Relaxed point defects in In7Te10 (R32)

Each is one defect in a periodic cell, named by the atoms that it adds and removes. Nearby atoms may have rearranged, and its site needn't be the most stable one. Unless it was free, the lattice is the bulk crystal's, which may come from another functional.

One interstitial Fe atom (FeIn28Te40, charge -1, atomic moments summing to 2.9 μB), relaxed in r2SCAN+rVV10:
69
Lattice="-7.4991 -12.9888 0 -14.9981 0 0 0 -8.6592 -12.6777" pbc="T T T"
Te -7.49 -12.912 -12.643
Te -10.199 -16.13 -11.848
In -14.801 -19.853 -11.493
Te -18.687 -18.645 -11.477
Te -11.967 -19.94 -11.428
In -17.254 -16.178 -11.433
Te -14.176 -13.313 -11.412
In -14.912 -8.96 -11.352
In -6.281 -17.492 -11.292
In -12.943 -15.849 -11.25
In -11.43 -11.992 -11.257
In -4.362 -9.807 -11.13
Te -8.221 -19.345 -10.438
Te -12.341 -9.329 -10.268
Te -16.845 -10.706 -10.185
Te -6.324 -15.067 -10.027
Fe -8.895 -15.41 -9.509
Te -6.297 -10.891 -9.509
Te -9.879 -13.017 -8.962
Te -16.908 -15.353 -8.763
Te -8.349 -6.947 -8.849
Te -12.654 -16.8 -8.572
In -6.318 -8.674 -7.885
In -19.647 -15.955 -7.791
In -15.318 -17.397 -7.662
In -11.997 -14.2 -7.714
In -14.765 -6.164 -7.75
In -12.88 -10.055 -7.604
Te -3.783 -7.353 -7.595
Te -11.948 -5.982 -7.617
Te -14.292 -12.534 -7.545
In -17.297 -9.77 -7.538
Te -8.865 -16.902 -7.178
Te -7.438 -12.937 -6.361
Te -17.976 -12.117 -6.287
Te -10.545 -9.49 -6.253
Te -15.005 -8.608 -6.335
In -7.249 -15.545 -5.287
In -9.792 -11.89 -5.12
Te -6.753 -9.06 -5.092
In -5.362 -11.564 -5.04
Te -11.333 -14.28 -4.934
In -7.682 -4.479 -4.885
Te -19.445 -15.63 -4.832
In -13.865 -12.958 -4.759
In -4.368 -7.523 -4.794
In -11.882 -5.496 -4.809
Te -15.826 -14.83 -3.948
Te -5.012 -4.908 -3.945
Te -9.416 -6.406 -3.694
Te -17.413 -8.673 -3.229
Te -13.832 -6.585 -3.186
Te -13.806 -10.768 -3.114
Te -0.841 -2.678 -2.643
Te -19.928 -12.451 -2.383
Te -9.254 -11.105 -2.401
In -19.281 -9.815 -1.583
Te -11.308 -3.001 -1.578
In -7.545 -13.197 -1.453
In -11.832 -11.881 -1.549
In -13.809 -4.365 -1.543
Te -6.699 -8.297 -1.39
In -7.333 -1.769 -1.291
In -5.403 -5.758 -1.22
Te -4.471 -1.728 -1.241
In -9.847 -5.376 -1.05
Te -16.499 -12.961 -0.052
Te -17.93 -5.218 -0.112
Te -14.925 -8.62 -0.009

One interstitial Fe atom (FeIn28Te40, charge +1, atomic moments summing to 2.9 μB), loosely relaxed in r2SCAN+rVV10:
69
Lattice="-7.4991 -12.9888 0 -14.9981 0 0 0 -8.6592 -12.6777" pbc="T T T"
Te -7.396 -12.955 -12.643
Te -10.178 -16.262 -11.915
In -14.787 -19.874 -11.482
Te -18.72 -18.635 -11.47
In -17.243 -16.2 -11.503
Te -11.957 -19.948 -11.432
Te -14.243 -13.385 -11.414
In -14.946 -8.896 -11.367
In -6.288 -17.416 -11.273
In -12.914 -15.904 -11.314
In -11.789 -11.94 -11.057
In -4.351 -9.81 -11.115
Te -8.206 -19.292 -10.391
Te -16.82 -10.678 -10.183
Te -12.362 -9.298 -10.216
Te -6.291 -15.082 -9.769
Fe -8.937 -15.529 -9.529
Te -6.299 -10.898 -9.512
Te -9.919 -13.024 -9.243
Te -16.871 -15.348 -8.806
Te -8.338 -6.919 -8.844
Te -12.609 -16.755 -8.619
In -19.434 -16.204 -7.962
In -6.324 -8.673 -7.903
In -15.244 -17.391 -7.661
In -11.957 -14.153 -7.74
In -14.818 -6.153 -7.695
Te -3.798 -7.343 -7.598
Te -11.971 -6.061 -7.587
Te -14.293 -12.547 -7.541
In -12.92 -10.05 -7.516
In -17.324 -9.76 -7.542
Te -8.974 -16.93 -7.139
Te -7.51 -12.879 -6.372
Te -17.987 -12.12 -6.31
Te -10.511 -9.482 -6.317
Te -15.046 -8.594 -6.291
In -7.372 -15.487 -5.303
Te -19.531 -15.611 -5.173
In -9.822 -11.831 -5.067
In -5.376 -11.519 -5.102
Te -6.772 -9.037 -5.104
Te -11.303 -14.262 -4.986
In -7.637 -4.429 -4.879
In -4.367 -7.524 -4.803
In -11.896 -5.468 -4.783
In -13.878 -12.991 -4.743
Te -4.963 -4.887 -3.976
Te -15.835 -14.837 -3.87
Te -9.403 -6.363 -3.722
Te -17.427 -8.667 -3.214
Te -13.823 -6.579 -3.17
Te -13.798 -10.776 -3.132
Te -0.795 -2.639 -2.62
Te -19.923 -12.46 -2.458
Te -9.261 -11.049 -2.382
In -19.3 -9.839 -1.593
In -7.521 -13.122 -1.47
In -11.833 -11.875 -1.547
In -13.788 -4.363 -1.547
Te -6.694 -8.259 -1.353
In -5.328 -5.759 -1.285
Te -11.24 -3.079 -1.17
In -7.282 -1.761 -1.233
Te -4.438 -1.727 -1.234
In -9.718 -5.475 -1.046
Te -17.92 -5.191 -0.082
Te -16.493 -12.985 -0.021
Te -14.915 -8.652 -0.045

One interstitial Fe atom (FeIn28Te40, charge +3, atomic moments summing to 4.2 μB), relaxed in r2SCAN+rVV10:
69
Lattice="-7.4991 -12.9888 0 -14.9981 0 0 0 -8.6592 -12.6777" pbc="T T T"
Te -7.375 -12.967 -12.626
Te -8.959 -8.712 -12.621
Te -10.173 -16.213 -11.907
In -14.76 -19.878 -11.468
Te -18.667 -18.694 -11.495
In -17.21 -16.257 -11.499
Te -11.935 -19.951 -11.411
Te -14.23 -13.409 -11.415
In -14.957 -8.931 -11.375
In -6.224 -17.486 -11.292
In -12.915 -15.926 -11.27
In -11.821 -11.919 -11.087
In -4.349 -9.81 -11.122
Te -8.195 -19.304 -10.415
Te -16.83 -10.725 -10.193
Te -12.383 -9.305 -10.215
Te -6.219 -15.118 -9.806
Fe -8.921 -15.46 -9.51
Te -6.253 -10.914 -9.459
Te -9.962 -12.942 -9.224
Te -16.894 -15.335 -8.818
Te -8.355 -6.905 -8.845
Te -12.615 -16.736 -8.582
In -19.417 -16.22 -7.933
In -6.346 -8.647 -7.893
In -15.261 -17.378 -7.651
In -12.003 -14.119 -7.719
In -14.811 -6.165 -7.735
In -17.318 -9.691 -7.603
Te -3.818 -7.304 -7.626
Te -11.975 -6.054 -7.594
Te -14.33 -12.526 -7.519
In -12.937 -10.049 -7.505
Te -8.933 -16.924 -7.114
Te -7.556 -12.879 -6.383
Te -10.511 -9.477 -6.349
Te -15.063 -8.566 -6.292
Te -18 -11.969 -6.198
In -7.364 -15.452 -5.265
Te -19.53 -15.601 -5.171
In -9.861 -11.812 -5.052
In -5.482 -11.491 -5.076
Te -6.798 -8.987 -5.09
Te -11.321 -14.25 -4.975
In -7.643 -4.418 -4.866
In -4.372 -7.508 -4.834
In -11.9 -5.468 -4.778
In -13.892 -12.986 -4.721
Te -4.963 -4.884 -3.972
Te -15.849 -14.833 -3.848
Te -9.406 -6.375 -3.73
Te -17.413 -8.708 -3.257
Te -13.828 -6.596 -3.181
Te -13.801 -10.763 -3.12
Te -0.807 -2.653 -2.611
Te -19.934 -12.487 -2.481
Te -9.273 -11.033 -2.379
In -19.294 -9.881 -1.605
In -13.785 -4.378 -1.557
In -7.547 -13.12 -1.478
In -11.837 -11.872 -1.531
Te -6.68 -8.3 -1.362
In -5.359 -5.785 -1.298
Te -11.239 -3.082 -1.177
In -7.259 -1.775 -1.234
Te -4.423 -1.73 -1.234
In -9.689 -5.455 -1.072
Te -17.828 -5.345 -0.28
Te -14.874 -8.67 -0.052
